Relaxed structures from a DFT study of an O vacancy near the interface of SiO2 on Si0.5Ge0.5(001) strained to Si

They can include metastable forms and reference structures, such as a clean host or a free molecule. Learned potentials proposed many of the starting structures, and made any amorphous part.

A periodic cell (Ge44H6O68Si89, charge -2), relaxed in r2SCAN:
207
Lattice="10.8886 0 0 0 10.8886 0 0.5626 0.159 30.5215" pbc="T T T"
O 2.872 8.148 0.132
O 8.39 2.657 0.252
Si 4.394 4.132 0.632
Si 1.699 7.075 0.586
Si 3.942 9.311 0.625
Si 1.312 1.232 0.713
Si 9.139 9.087 0.737
Si 7.292 1.532 0.761
Si 7.502 7.339 0.757
Si 9.451 3.774 0.85
Si 2.804 5.385 1.867
Ge 5.625 8.221 1.939
Ge 5.723 2.785 2.042
Si 8.309 5.483 1.993
Ge 0.14 8.218 1.956
Si 2.812 10.865 1.996
Si 8.287 10.806 2.108
Ge 0.117 2.632 2.181
Ge 4.211 6.755 3.303
Ge 4.22 1.375 3.353
Si 1.543 4.077 3.398
Ge 9.714 6.779 3.423
Si 1.493 9.539 3.424
Si 7.024 4.145 3.469
Si 6.887 9.543 3.478
Ge 9.627 1.252 3.553
Si 2.881 8.164 4.735
Si 2.895 2.754 4.784
Si 8.326 2.752 4.847
Ge 0.175 5.384 4.846
Ge 5.561 5.421 4.828
Si 8.309 8.182 4.784
Ge 0.151 10.796 4.925
Ge 5.537 10.884 4.863
Ge 1.557 1.371 6.221
Ge 6.969 1.383 6.241
Si 4.2 4.071 6.234
Ge 1.574 6.804 6.205
Ge 6.984 6.814 6.216
Si 4.161 9.496 6.212
Si 9.67 4.052 6.251
Si 9.611 9.471 6.263
Si 2.873 5.41 7.633
Si 8.309 5.394 7.61
Ge 0.152 8.156 7.626
Ge 5.585 8.203 7.627
Si 2.847 10.838 7.621
Si 8.291 10.851 7.636
Ge 0.165 2.732 7.662
Ge 5.591 2.761 7.652
Ge 4.189 1.342 9.011
Si 7.001 4.079 9.049
Ge 4.211 6.794 9.047
Ge 9.656 6.756 9.022
Si 1.516 9.506 9.031
Ge 9.642 1.33 9.056
Si 1.554 4.073 9.052
Si 6.952 9.541 9.054
Si 2.894 2.731 10.44
Si 2.866 8.199 10.437
Si 8.311 8.162 10.387
Si 8.313 2.733 10.464
Ge 5.617 5.404 10.453
Ge 11.041 5.378 10.452
Ge 11.03 10.815 10.462
Ge 5.556 10.886 10.457
Ge 1.563 1.334 11.837
Ge 1.556 6.778 11.838
Ge 6.995 6.82 11.847
Si 9.597 9.478 11.82
Ge 6.942 1.379 11.889
Si 4.244 4.054 11.851
Si 9.666 4.052 11.87
Si 4.17 9.554 11.857
Ge 11.072 2.699 13.246
Si 2.94 5.403 13.23
Si 8.332 5.414 13.243
Ge 10.97 8.115 13.202
Ge 5.648 8.297 13.203
Si 8.19 10.742 13.208
Si 2.864 10.877 13.323
Ge 5.578 2.781 13.374
Ge 9.586 1.236 14.494
Si 1.672 3.995 14.602
Ge 4.297 6.87 14.573
Si 1.441 9.453 14.574
Si 7.031 4.164 14.733
Ge 9.699 6.699 14.713
Ge 4.231 1.335 14.829
Si 7.108 9.339 14.763
Si 2.83 8.167 15.931
Si 10.924 10.755 15.893
Si 8.383 2.678 15.965
Ge 0.316 5.306 15.996
Ge 5.832 5.75 16.099
Ge 5.713 10.786 16.11
Si 3.087 2.96 16.217
O 1.105 0.931 16.544
Si 8.722 7.97 16.47
Si 10.121 3.603 17.231
Si 4.247 4.632 17.345
Si 1.831 6.565 17.308
Si 4.019 9.597 17.325
Si 7.273 1.194 17.403
Si 9.464 9.876 17.501
Si 0.845 1.999 17.743
O 2.339 2.661 17.703
Ge 6.946 7.15 17.823
O 3.071 5.655 17.887
O 8.411 0.156 17.97
H 3.111 10.588 17.967
Si 10.219 7.475 18.424
O 0.959 7.192 18.534
H 9.682 4.087 18.55
O 6.679 2.01 18.686
O 5.005 4.056 18.665
Si 5.359 8.571 18.891
O 10.012 9.088 18.855
O 0.421 1.181 19.068
Si 6.283 3.404 19.4
O 7.559 4.404 19.458
O 9.535 6.405 19.488
Si 7.979 5.972 19.694
O 5.953 9.873 19.716
O 4.797 7.548 20.056
Si 10.999 1.274 20.67
O 5.81 3.114 20.903
O 9.393 1.206 20.975
O 0.658 2.745 21.082
Si 5.727 10.417 21.232
O 4.696 0.771 21.322
O 7.754 6.253 21.29
O 0.821 10.959 21.448
O 3.24 2.944 21.567
Si 4.625 7.69 21.665
Si 4.702 2.325 21.767
O 7.139 10.896 21.805
O 1.651 5.051 21.858
Si 11.163 9.389 21.866
Si 1.758 3.427 22.031
O 3.099 7.342 22.032
Si 8.716 0.22 22.088
O 5.064 9.196 22.081
O 9.498 9.718 22.131
O 5.536 6.649 22.496
Si 7.026 6.077 22.716
Si 2.341 6.155 22.814
O 6.998 4.521 23.188
O 5.204 2.506 23.302
O 8.761 0.983 23.529
O 1.409 2.955 23.539
O 0.797 9.369 23.505
O 3.46 5.289 23.628
O 1.355 6.773 23.921
O 7.696 6.937 23.917
Si 6.203 3.472 24.134
H 1.899 3.33 24.276
Si 0.667 8.129 24.493
O 10.031 7.713 24.786
Si 8.121 1.191 24.974
O 7.201 2.53 24.988
Si 3.918 5.13 25.149
O 5.325 4.346 25.183
Si 8.602 7.198 25.226
O 7.234 10.774 25.413
O 2.742 4.22 25.816
O 4.059 6.569 25.862
O 1.32 8.485 25.936
O 9.338 1.428 26.023
O 8.727 5.787 26.045
O 7.974 8.334 26.216
O 5.463 8.826 26.207
H 2.79 10.535 26.306
Si 6.914 9.541 26.416
O 0.786 2.663 26.669
Si 4.579 7.665 26.929
Si 2.152 9.391 26.966
Si 10.179 2.213 27.14
Si 2.058 3.553 27.111
O 9.395 3.593 27.51
Si 8.999 5.17 27.51
O 3.31 8.415 27.601
O 3.162 2.613 27.824
O 5.325 4.161 27.93
O 6.937 10.172 27.921
O 5.467 6.845 28.026
O 1.654 4.747 28.113
O 1.169 9.967 28.128
O 10.215 6.02 28.2
O 5.416 1.458 28.257
O 10.372 1.167 28.373
O 7.644 5.331 28.376
Si 4.601 2.828 28.518
Si 6.056 5.452 28.609
Si 6.187 0.23 28.993
Si 0.61 5.524 29.062
Si 11.036 10.756 29.094
O 9.921 9.723 29.677
O 1.431 6.722 29.775
H 7.759 7.27 29.849
O 5.121 10.216 29.821
O 7.275 0.912 29.968
O 4.433 3.13 30.104
O 10.934 4.474 30.142
H 2.441 2.251 30.196
O 5.761 5.386 30.211
O 0.901 0.337 30.443

A periodic cell (Ge44H6O68Si89, charge +2), relaxed in r2SCAN:
207
Lattice="10.8886 0 0 0 10.8886 0 0.5626 0.159 30.5215" pbc="T T T"
O 2.869 8.163 0.126
O 8.388 2.666 0.246
Si 4.415 4.143 0.622
Si 1.703 7.083 0.578
Si 3.943 9.323 0.613
Si 1.313 1.261 0.717
Si 9.134 9.096 0.739
Si 7.295 1.538 0.757
Si 9.448 3.788 0.833
Si 7.494 7.345 0.75
Si 2.814 5.397 1.859
Ge 0.138 8.224 1.949
Ge 5.62 8.233 1.936
Ge 5.725 2.789 2.041
Si 8.306 5.495 1.988
Si 2.811 10.879 1.988
Si 8.286 10.818 2.113
Ge 0.112 2.658 2.181
Ge 4.214 1.388 3.347
Ge 4.208 6.769 3.3
Si 1.539 4.101 3.395
Ge 9.709 6.791 3.416
Si 1.488 9.551 3.412
Ge 9.625 1.271 3.547
Si 7.018 4.156 3.463
Si 6.877 9.557 3.475
Si 2.87 8.176 4.735
Si 2.886 2.766 4.779
Si 8.318 2.763 4.849
Ge 5.554 5.433 4.821
Si 8.3 8.191 4.78
Ge 0.166 5.406 4.851
Ge 0.145 10.807 4.915
Ge 5.524 10.899 4.862
Ge 1.545 1.381 6.209
Ge 6.954 1.394 6.238
Si 4.188 4.086 6.224
Ge 1.562 6.825 6.213
Ge 6.971 6.822 6.208
Si 4.148 9.512 6.209
Si 9.658 4.068 6.251
Si 9.603 9.486 6.252
Ge 5.572 2.775 7.649
Si 2.861 5.42 7.633
Si 8.288 5.408 7.614
Ge 5.57 8.209 7.618
Ge 11.022 8.181 7.635
Si 2.829 10.856 7.622
Si 8.28 10.859 7.63
Ge 0.156 2.737 7.652
Ge 9.623 1.345 9.044
Ge 4.173 1.355 9.01
Si 1.542 4.072 9.041
Ge 4.195 6.811 9.043
Ge 9.643 6.766 9.018
Si 1.49 9.544 9.043
Si 6.941 9.54 9.038
Si 6.961 4.098 9.053
Si 8.287 2.744 10.442
Ge 11.026 5.375 10.435
Si 2.831 8.207 10.425
Si 8.291 8.162 10.386
Ge 5.543 10.882 10.436
Si 2.878 2.745 10.455
Ge 5.575 5.421 10.477
Ge 11.006 10.865 10.491
Si 9.645 4.053 11.841
Ge 1.532 6.77 11.821
Si 9.581 9.479 11.808
Si 4.139 9.567 11.822
Ge 1.558 1.373 11.885
Ge 6.907 1.396 11.852
Si 4.2 4.065 11.884
Ge 6.993 6.813 11.86
Ge 10.954 8.099 13.185
Ge 5.544 8.24 13.166
Si 8.209 10.808 13.161
Ge 11.03 2.771 13.299
Si 2.875 5.419 13.283
Si 8.32 5.366 13.254
Si 2.852 10.866 13.327
Ge 5.56 2.781 13.363
Ge 9.604 1.232 14.504
Si 1.459 9.394 14.549
Ge 4.288 6.826 14.626
Si 6.832 9.573 14.614
Si 1.536 4.126 14.708
Si 7.039 4.098 14.744
Ge 9.586 6.773 14.694
Ge 4.147 1.404 14.798
Si 10.938 10.681 15.823
Si 8.373 2.601 16.001
Si 2.835 8.146 15.972
Si 8.157 8.217 15.961
Ge 5.854 5.673 16.101
Si 2.992 3.006 16.208
Ge 5.598 10.908 16.197
Ge 10.959 5.558 16.393
O 1.09 0.779 16.621
Si 9.411 9.647 17.227
Si 10.074 3.519 17.313
Si 4.314 4.515 17.331
Si 3.982 9.589 17.367
Si 7.359 1.076 17.477
Si 2.027 6.552 17.484
Si 0.842 1.927 17.725
O 2.314 2.613 17.701
Ge 6.958 7.148 17.765
O 8.456 10.808 17.93
O 3.22 5.575 17.983
H 3.064 10.498 18.108
Si 10.523 7.066 18.438
O 10.025 8.623 18.393
O 5.069 3.754 18.551
H 9.643 3.754 18.707
O 6.912 1.871 18.838
O 1.224 7.086 18.838
Si 5.351 8.526 18.879
O 0.464 1.134 19.11
Si 6.357 3.29 19.391
O 7.538 4.402 19.392
O 9.629 6.201 19.478
Si 8.012 5.94 19.638
O 5.938 9.841 19.703
O 4.761 7.527 20.051
Si 10.997 1.409 20.639
O 5.859 3.107 20.904
O 9.425 1.195 20.988
O 0.656 2.83 21.084
O 7.767 6.278 21.218
Si 5.696 10.391 21.207
O 4.733 0.784 21.341
O 0.914 0.226 21.541
O 3.263 2.937 21.53
Si 4.616 7.679 21.661
Si 4.74 2.348 21.777
O 7.16 10.794 21.765
O 1.69 5.063 21.873
Si 1.814 3.448 22.04
Si 8.631 0.339 22.116
O 3.079 7.362 22.068
O 5.026 9.195 22.07
O 9.579 9.851 22.309
O 5.551 6.644 22.459
Si 11.133 10.035 22.457
Si 7.051 6.087 22.668
Si 2.405 6.123 22.854
O 7.032 4.537 23.151
O 5.22 2.555 23.309
O 8.726 1.071 23.529
O 1.452 2.893 23.512
O 1.044 9.228 23.506
O 3.52 5.274 23.641
O 7.747 6.971 23.834
O 1.363 6.7 23.948
Si 6.226 3.526 24.141
H 1.909 3.228 24.294
Si 0.71 7.997 24.609
O 10.024 7.827 24.661
Si 8.101 1.24 25.028
O 7.211 2.583 25.005
O 5.383 4.419 25.189
Si 3.944 5.138 25.192
Si 8.609 7.236 25.179
O 7.23 10.802 25.385
O 2.771 4.195 25.801
O 4.021 6.598 25.865
O 9.373 1.434 25.997
O 8.813 5.843 25.982
O 1.314 8.461 25.995
O 7.993 8.381 26.144
O 5.472 8.827 26.187
H 2.75 10.522 26.269
Si 6.91 9.563 26.407
O 0.809 2.657 26.641
Si 4.589 7.678 26.939
Si 2.162 9.41 27.024
Si 10.201 2.236 27.137
Si 2.076 3.546 27.116
O 9.411 3.622 27.442
Si 9.028 5.204 27.468
O 3.33 8.444 27.616
O 3.174 2.606 27.824
O 5.326 4.167 27.911
O 6.95 10.19 27.899
O 5.471 6.847 28.014
O 1.658 4.756 28.086
O 1.158 9.993 28.138
O 5.435 1.465 28.242
O 10.242 6.045 28.161
O 7.652 5.364 28.287
O 10.367 1.19 28.364
Si 4.617 2.83 28.518
Si 6.072 5.452 28.59
Si 6.196 0.238 28.991
Si 0.62 5.534 29.049
Si 11.02 10.787 29.114
O 9.909 9.747 29.68
O 1.446 6.727 29.76
H 7.758 7.276 29.84
O 5.128 10.213 29.8
O 7.286 0.91 29.966
O 4.449 3.138 30.099
O 10.917 4.483 30.109
H 2.442 2.283 30.202
O 5.806 5.376 30.193
O 0.893 0.371 30.449

A periodic cell (Ge44H6O68Si89, charge +2), relaxed in r2SCAN:
207
Lattice="10.8886 0 0 0 10.8886 0 0.5626 0.159 30.5215" pbc="T T T"
O 2.852 8.167 0.132
O 8.365 2.678 0.248
Si 1.33 1.215 0.646
Si 4.409 4.142 0.61
Si 1.685 7.084 0.561
Si 3.932 9.325 0.597
Si 7.28 1.542 0.742
Si 7.508 7.351 0.732
Si 9.153 9.114 0.712
Si 9.457 3.777 0.813
Si 2.803 5.394 1.861
Ge 5.623 8.227 1.922
Si 8.323 5.503 1.984
Ge 0.14 8.24 1.96
Si 2.818 10.888 1.994
Ge 0.105 2.595 2.146
Ge 5.722 2.802 2.051
Si 8.289 10.825 2.111
Ge 4.202 6.775 3.286
Ge 4.218 1.399 3.351
Si 1.523 4.071 3.36
Ge 9.714 6.805 3.418
Si 1.493 9.566 3.409
Si 7.024 4.171 3.453
Si 6.876 9.557 3.461
Ge 9.615 1.277 3.551
Si 2.882 2.778 4.795
Ge 0.176 5.4 4.842
Ge 5.562 5.457 4.83
Si 2.878 8.189 4.752
Si 8.305 8.205 4.802
Si 8.317 2.782 4.87
Ge 0.148 10.82 4.933
Ge 5.537 10.91 4.869
Ge 1.542 1.398 6.223
Ge 6.955 1.409 6.247
Si 4.193 4.11 6.223
Ge 1.563 6.826 6.207
Ge 6.969 6.842 6.224
Si 4.157 9.534 6.215
Si 9.665 4.092 6.255
Si 9.609 9.508 6.269
Si 8.304 5.436 7.643
Ge 0.156 2.765 7.686
Ge 5.579 2.8 7.673
Si 2.874 5.448 7.663
Ge 0.15 8.189 7.658
Ge 5.572 8.236 7.654
Si 2.844 10.879 7.65
Si 8.291 10.893 7.668
Ge 4.174 1.397 9.028
Ge 9.643 6.804 9.047
Ge 9.63 1.384 9.082
Si 1.544 4.111 9.062
Si 6.977 4.127 9.068
Ge 4.2 6.842 9.075
Si 1.506 9.559 9.057
Si 6.943 9.578 9.062
Si 8.293 8.206 10.434
Si 2.883 2.784 10.487
Si 8.299 2.793 10.509
Ge 11.037 5.425 10.483
Ge 5.604 5.457 10.509
Si 2.848 8.244 10.49
Ge 5.551 10.93 10.476
Ge 11.027 10.885 10.512
Si 9.595 9.524 11.842
Ge 1.555 1.407 11.889
Ge 6.9 1.447 11.898
Si 4.215 4.119 11.899
Si 9.658 4.118 11.903
Ge 1.537 6.818 11.879
Ge 6.996 6.861 11.905
Si 4.16 9.621 11.878
Si 8.214 10.852 13.206
Ge 11.071 2.796 13.317
Si 2.909 5.464 13.313
Si 8.343 5.467 13.334
Ge 10.958 8.162 13.256
Ge 5.567 8.293 13.251
Ge 5.552 2.837 13.418
Si 2.865 10.94 13.372
Ge 9.592 1.315 14.515
Si 1.462 9.492 14.594
Si 1.583 4.151 14.722
Ge 4.247 6.911 14.687
Si 6.903 9.597 14.702
Si 7.007 4.202 14.774
Ge 9.642 6.833 14.807
Ge 4.157 1.454 14.873
Si 10.93 10.793 15.875
Si 8.378 2.722 15.994
Si 2.787 8.232 16.053
Si 8.256 8.296 16.113
Ge 11.132 5.473 16.19
Ge 5.813 5.764 16.167
Ge 5.613 10.942 16.224
Si 3.015 3.059 16.295
O 1.072 0.977 16.559
Si 10.071 3.673 17.291
Si 7.319 1.231 17.446
Si 4.229 4.673 17.432
Si 4.001 9.649 17.428
Si 9.441 9.821 17.382
Si 1.821 6.676 17.538
Si 0.786 2.048 17.751
O 2.283 2.699 17.767
Ge 6.983 7.206 17.811
O 8.41 0.1 17.923
O 3.065 5.704 17.982
H 3.092 10.602 18.126
H 9.636 4.052 18.646
O 6.824 2.083 18.735
O 5.044 4.056 18.69
O 10.028 9.019 18.672
O 1.156 7.312 18.887
Si 5.361 8.545 18.942
O 11.169 1.213 19.03
Si 6.351 3.466 19.433
O 7.581 4.534 19.474
O 9.64 6.522 19.575
Si 10.661 7.821 19.598
Si 8.065 6.083 19.715
O 5.993 9.808 19.788
O 4.753 7.499 20.055
Si 10.915 1.122 20.63
O 5.873 3.122 20.914
O 9.328 1.066 21.009
O 0.669 10.595 21.107
O 0.696 2.445 21.241
O 4.689 0.774 21.269
O 7.749 6.394 21.279
Si 5.643 10.368 21.281
O 3.277 2.926 21.495
Si 10.862 9.181 21.563
Si 4.741 2.322 21.742
Si 4.538 7.627 21.669
O 9.298 9.504 21.93
O 1.573 4.846 21.993
O 3.031 7.139 21.999
O 7.03 10.823 21.952
Si 1.807 3.224 22.111
O 4.855 9.175 22.06
Si 8.62 10.971 22.105
O 5.528 6.681 22.513
Si 7.027 6.126 22.711
Si 2.377 5.94 22.878
O 0.719 8.75 22.925
O 7.017 4.555 23.12
O 5.238 2.495 23.271
O 8.896 0.682 23.577
O 1.622 2.665 23.612
O 3.567 5.119 23.608
O 7.732 6.97 23.899
O 1.445 6.558 24.046
Si 6.284 3.448 24.064
H 2.084 3.091 24.341
Si 0.698 7.966 24.334
O 7.356 2.488 24.79
O 10.085 7.678 24.799
Si 8.189 1.112 24.959
Si 4.024 5.029 25.148
O 5.443 4.264 25.189
Si 8.625 7.195 25.227
O 7.221 10.779 25.445
O 1.432 8.802 25.497
O 2.842 4.149 25.836
O 4.156 6.506 25.775
O 9.382 1.399 26.015
O 8.733 5.778 26.023
O 8.005 8.343 26.202
O 5.469 8.812 26.205
Si 6.917 9.525 26.425
H 2.891 10.652 26.384
O 0.79 2.693 26.659
Si 2.153 9.454 26.791
Si 4.554 7.635 26.861
Si 10.191 2.221 27.131
Si 2.075 3.551 27.119
O 3.198 8.345 27.405
O 9.372 3.582 27.502
Si 8.977 5.16 27.494
O 3.126 2.597 27.897
O 5.276 4.171 27.927
O 1.048 9.891 27.915
O 6.939 10.146 27.937
O 5.39 6.853 28.031
O 1.662 4.787 28.073
O 5.429 1.466 28.237
O 10.188 6.012 28.201
O 7.607 5.349 28.336
O 10.399 1.185 28.376
Si 4.595 2.82 28.52
Si 6.021 5.467 28.583
Si 6.18 0.23 28.973
Si 0.604 5.527 29.031
Si 11.076 10.731 28.991
O 9.96 9.751 29.673
O 1.405 6.729 29.774
H 7.772 7.267 29.827
O 5.094 10.233 29.802
O 7.255 0.898 29.982
O 4.478 3.106 30.121
O 10.955 4.461 30.12
H 2.45 2.352 30.241
O 5.763 5.4 30.2
O 1.095 0.265 30.272

A periodic cell (Ge44H6O68Si89, charge +1, net moment 1 μB), relaxed in r2SCAN:
207
Lattice="10.8886 0 0 0 10.8886 0 0.5626 0.159 30.5215" pbc="T T T"
O 2.865 8.161 0.14
O 8.381 2.667 0.255
Si 4.405 4.136 0.628
Si 1.696 7.08 0.581
Si 3.937 9.323 0.62
Si 1.311 1.25 0.716
Si 9.135 9.099 0.742
Si 7.29 1.537 0.76
Si 9.448 3.786 0.834
Si 7.494 7.348 0.756
Si 2.805 5.394 1.864
Ge 5.617 8.233 1.941
Ge 5.722 2.789 2.048
Si 8.306 5.495 1.99
Ge 0.136 8.225 1.956
Si 2.809 10.88 1.998
Si 8.283 10.819 2.117
Ge 0.106 2.65 2.182
Ge 4.202 6.768 3.303
Ge 4.212 1.389 3.356
Si 1.531 4.097 3.399
Ge 9.706 6.792 3.422
Si 1.484 9.552 3.42
Si 7.016 4.159 3.467
Si 6.873 9.558 3.48
Ge 9.619 1.271 3.555
Si 2.869 8.179 4.739
Si 2.883 2.769 4.784
Ge 5.55 5.435 4.825
Si 8.298 8.194 4.785
Si 8.316 2.767 4.853
Ge 0.161 5.406 4.855
Ge 0.141 10.81 4.921
Ge 5.523 10.901 4.869
Ge 1.541 1.386 6.216
Ge 6.952 1.4 6.245
Si 4.185 4.09 6.23
Ge 1.558 6.829 6.217
Ge 6.967 6.827 6.214
Si 4.145 9.516 6.217
Si 9.653 4.072 6.258
Si 9.599 9.491 6.26
Si 2.858 5.426 7.637
Si 8.284 5.413 7.62
Ge 5.568 8.215 7.625
Ge 11.021 8.187 7.641
Si 2.826 10.862 7.627
Si 8.278 10.866 7.636
Ge 0.153 2.745 7.658
Ge 5.569 2.781 7.655
Ge 4.169 1.364 9.017
Si 1.539 4.081 9.049
Ge 4.191 6.818 9.049
Ge 9.64 6.773 9.023
Si 6.939 9.548 9.044
Ge 9.62 1.354 9.052
Si 6.957 4.106 9.061
Si 1.486 9.554 9.05
Si 8.284 2.755 10.45
Ge 11.025 5.386 10.441
Si 2.829 8.216 10.43
Si 8.291 8.171 10.39
Ge 5.542 10.892 10.439
Si 2.875 2.755 10.459
Ge 5.571 5.429 10.484
Ge 11.006 10.878 10.499
Si 9.643 4.067 11.849
Ge 1.529 6.783 11.83
Si 9.579 9.49 11.813
Si 4.137 9.578 11.825
Ge 1.553 1.392 11.897
Ge 6.901 1.408 11.859
Si 4.194 4.077 11.894
Ge 6.992 6.823 11.865
Ge 10.955 8.116 13.193
Ge 5.545 8.253 13.168
Si 8.206 10.819 13.164
Ge 11.028 2.791 13.309
Si 2.872 5.435 13.291
Si 8.319 5.38 13.26
Si 2.855 10.879 13.328
Ge 5.554 2.793 13.371
Ge 9.601 1.245 14.503
Ge 4.294 6.838 14.63
Si 1.464 9.412 14.555
Si 6.831 9.585 14.619
Si 7.036 4.11 14.746
Si 1.532 4.152 14.732
Ge 9.585 6.79 14.7
Ge 4.144 1.413 14.809
Si 10.945 10.707 15.825
Si 8.372 2.614 15.999
Si 2.849 8.168 15.975
Si 8.156 8.229 15.963
Ge 5.859 5.687 16.108
Si 2.982 3.007 16.22
Ge 5.597 10.918 16.201
Ge 10.967 5.559 16.371
O 1.087 0.819 16.612
Si 9.417 9.662 17.216
Si 10.071 3.535 17.305
Si 4.317 4.515 17.326
Si 3.992 9.602 17.389
Si 7.361 1.086 17.478
Si 2.036 6.571 17.477
Si 0.827 1.943 17.75
O 2.303 2.632 17.71
Ge 6.965 7.163 17.771
O 8.454 10.813 17.914
O 3.216 5.578 17.962
H 3.059 10.516 18.102
O 10.041 8.621 18.36
O 5.074 3.76 18.541
Si 10.557 7.089 18.479
H 9.625 3.798 18.685
O 6.91 1.883 18.827
O 1.255 7.097 18.842
Si 5.375 8.549 18.901
O 0.4 1.161 19.095
Si 6.357 3.296 19.397
O 7.533 4.415 19.376
O 9.639 6.194 19.452
Si 8.019 5.942 19.647
O 5.98 9.853 19.709
O 4.794 7.531 20.05
Si 11.002 1.351 20.68
O 5.852 3.117 20.898
O 9.412 1.237 21.014
O 0.685 2.799 21.068
O 7.795 6.267 21.223
Si 5.737 10.412 21.223
O 4.73 0.782 21.302
O 0.869 0.145 21.468
O 3.272 2.949 21.53
Si 4.638 7.685 21.667
Si 4.734 2.335 21.766
O 7.163 10.867 21.791
O 1.7 5.068 21.858
Si 1.809 3.446 22.031
Si 11.172 9.591 21.976
Si 8.708 0.246 22.104
O 3.109 7.355 22.051
O 5.064 9.198 22.065
O 9.539 9.736 22.075
O 5.577 6.644 22.452
Si 7.069 6.078 22.677
Si 2.395 6.14 22.847
O 7.035 4.523 23.136
O 5.229 2.526 23.294
O 1.452 2.936 23.517
O 0.884 9.295 23.455
O 8.805 0.914 23.562
O 3.514 5.285 23.641
O 1.368 6.748 23.924
O 7.758 6.947 23.853
Si 6.246 3.488 24.117
H 1.933 3.268 24.283
Si 0.698 8.09 24.524
O 10.039 7.769 24.74
O 7.256 2.539 24.939
Si 8.138 1.182 25.003
O 5.389 4.369 25.173
Si 3.961 5.117 25.177
Si 8.617 7.213 25.203
O 7.22 10.786 25.419
O 2.788 4.186 25.81
O 4.066 6.562 25.875
O 1.349 8.525 25.918
O 9.358 1.415 26.036
O 8.765 5.807 26.012
O 7.973 8.346 26.172
O 5.459 8.824 26.211
H 2.812 10.557 26.342
Si 6.906 9.543 26.421
O 0.802 2.664 26.652
Si 4.582 7.664 26.947
Si 2.169 9.412 26.995
Si 10.198 2.224 27.146
Si 2.074 3.547 27.113
O 9.407 3.606 27.482
Si 9.013 5.184 27.488
O 3.306 8.41 27.611
O 3.164 2.606 27.842
O 5.321 4.167 27.927
O 6.943 10.166 27.924
O 5.468 6.85 28.042
O 1.661 4.757 28.091
O 1.154 9.965 28.131
O 10.227 6.033 28.18
O 5.433 1.463 28.252
O 7.649 5.347 28.336
O 10.39 1.19 28.387
Si 4.611 2.827 28.522
Si 6.066 5.452 28.606
Si 6.191 0.231 28.993
Si 0.617 5.529 29.047
Si 11.037 10.771 29.105
O 9.914 9.746 29.689
O 1.435 6.723 29.771
H 7.753 7.278 29.848
O 5.116 10.222 29.816
O 7.276 0.904 29.978
O 4.448 3.127 30.11
O 10.929 4.478 30.123
H 2.436 2.285 30.211
O 5.791 5.377 30.212
O 0.917 0.34 30.449
